Relaxed point defects in TiAl2Nb (I4/mmm)

Each is one defect in a periodic cell, named by the atoms that it adds and removes. Nearby atoms may have rearranged, and its site needn't be the most stable one. Unless it was free, the lattice is the bulk crystal's, which may come from another functional.

One Ti vacancy (Al24Nb12Ti11), relaxed in r2SCAN:
47
Lattice="-5.9698 -5.9698 -4.1165 5.9698 -5.9698 -4.1165 3.9799 -3.9799 8.2329" pbc="T T T"
Al 0.001 -9.972 -6.202
Nb 0.006 -11.943 -4.102
Ti 1.978 -9.956 -4.142
Nb -0.003 -7.955 -4.119
Nb 3.991 -7.95 -4.123
Nb -3.988 -7.949 -4.129
Ti -1.998 -5.967 -4.114
Ti 1.998 -5.972 -4.119
Al 1.994 -11.943 -2.05
Al 0.004 -9.947 -2.059
Al 3.981 -9.946 -2.07
Al -1.997 -7.958 -2.068
Al 1.991 -7.961 -2.067
Al 5.974 -7.943 -2.086
Al -3.995 -5.976 -2.084
Al -0.001 -5.974 -2.055
Al 3.998 -5.974 -2.086
Al -1.991 -3.978 -2.058
Al 1.991 -3.982 -2.057
Ti -0.011 -11.927 0.028
Ti 3.978 -11.948 0
Nb 5.963 -9.953 0.001
Nb 2.001 -9.943 -0.002
Ti -0.005 -7.975 0.023
Ti 3.984 -7.945 -0.023
Nb -1.983 -5.967 -0.001
Nb 1.978 -5.977 0.002
Ti 0.002 -3.971 0
Ti 3.991 -3.992 -0.028
Al 1.989 -11.938 2.057
Al 5.971 -11.941 2.058
Al -0.018 -9.945 2.086
Al 3.981 -9.945 2.055
Al 7.975 -9.944 2.084
Al -1.995 -7.977 2.086
Al 1.989 -7.958 2.067
Al 5.976 -7.962 2.068
Al -0.002 -5.973 2.07
Al 3.976 -5.972 2.059
Al 1.986 -3.977 2.05
Nb -0.011 -7.969 4.123
Nb 3.983 -7.964 4.119
Nb 7.968 -7.97 4.129
Ti 2.002 -5.963 4.142
Nb 3.974 -3.977 4.102
Ti 1.99 -1.99 4.116
Al 3.979 -5.947 6.202

One Nb vacancy (Al24Nb11Ti12), relaxed in r2SCAN:
47
Lattice="-5.9698 -5.9698 -4.1165 5.9698 -5.9698 -4.1165 3.9799 -3.9799 8.2329" pbc="T T T"
Al -0.006 -9.96 -6.171
Ti 1.937 -10.003 -4.114
Nb -3.958 -7.968 -4.107
Nb -0.001 -7.963 -4.118
Nb 3.956 -7.984 -4.108
Ti 1.981 -5.974 -4.118
Al 1.994 -11.935 -2.059
Al 3.984 -9.953 -2.061
Al 0.002 -9.941 -2.056
Al -1.986 -7.952 -2.06
Al 1.986 -7.957 -2.056
Al 5.968 -7.969 -2.06
Al -3.977 -5.977 -2.06
Al 0.002 -5.968 -2.062
Al 3.976 -5.974 -2.058
Al -1.998 -3.993 -2.054
Al 2.003 -3.983 -2.054
Ti 0.016 -11.911 0.023
Ti 3.989 -11.936 0.002
Nb 2.014 -9.926 -0.008
Nb 5.971 -9.947 0.001
Ti -0.002 -7.956 0.007
Ti 4.033 -7.907 -0.002
Ti 7.912 -7.912 -0.01
Nb -1.99 -5.969 -0.001
Nb 1.99 -5.97 0.001
Ti 0.002 -3.983 -0.007
Ti 4.028 -4.027 0.01
Al 3.994 -9.935 2.049
Al 5.956 -11.954 2.068
Al 2.008 -11.939 2.062
Al 7.942 -9.95 2.054
Al 0.004 -9.945 2.059
Al -2.003 -7.956 2.054
Al 1.998 -7.947 2.054
Al 5.976 -7.949 2.055
Al -0.002 -5.972 2.062
Al 3.977 -5.963 2.06
Al 1.986 -3.988 2.06
Ti 2.014 -9.929 4.111
Nb -0.019 -7.981 4.126
Nb 7.96 -7.96 4.116
Nb 3.999 -7.939 4.107
Ti 1.966 -5.99 4.122
Nb 3.958 -3.971 4.107
Al 3.976 -5.974 6.174
Ti 3.964 -4.008 8.21

One Al vacancy (Al23Nb12Ti12), relaxed in r2SCAN:
47
Lattice="-5.9698 -5.9698 -4.1165 5.9698 -5.9698 -4.1165 3.9799 -3.9799 8.2329" pbc="T T T"
Ti -0.004 -11.924 -8.167
Ti -1.979 -9.955 -4.178
Ti 1.981 -9.958 -4.182
Nb 0.004 -7.955 -4.166
Nb 3.982 -7.964 -4.118
Al 1.991 -11.937 -2.059
Al 0.006 -9.958 -2.106
Al 3.965 -9.967 -2.059
Al -1.98 -7.973 -2.083
Al 1.983 -7.975 -2.076
Al 5.964 -7.973 -2.062
Al -3.968 -5.984 -2.064
Al 0.002 -5.984 -2.072
Al 3.965 -5.984 -2.059
Al -1.982 -3.98 -2.059
Al 1.982 -3.982 -2.054
Ti 0 -11.93 0.006
Nb -1.983 -9.942 -0.001
Nb 1.979 -9.943 0.009
Nb 5.971 -9.949 0
Ti -0.007 -7.966 0.002
Ti 3.982 -7.964 0.003
Nb -1.986 -5.984 -0.009
Nb 1.982 -5.979 0.001
Nb 5.973 -5.988 -0.046
Ti -0.004 -3.991 -0.002
Nb 1.983 -1.995 0.002
Ti 3.972 -11.946 0.063
Al 3.991 -5.96 2.042
Al 1.999 -3.989 2.05
Al 1.978 -11.927 2.063
Al 5.983 -11.927 2.058
Al -0.013 -9.937 2.084
Al 3.982 -9.938 2.059
Al 7.968 -9.937 2.075
Al -1.996 -7.953 2.105
Al 1.984 -7.953 2.072
Al 5.981 -7.948 2.058
Al -0.014 -5.977 2.074
Ti 1.998 -9.944 4.115
Ti 5.965 -9.942 4.116
Nb 3.985 -7.948 4.117
Ti 1.997 -5.963 4.115
Ti 1.994 -1.995 4.109
Nb 0.01 -7.953 4.162
Nb 7.943 -7.953 4.163
Al 3.978 -5.954 6.185
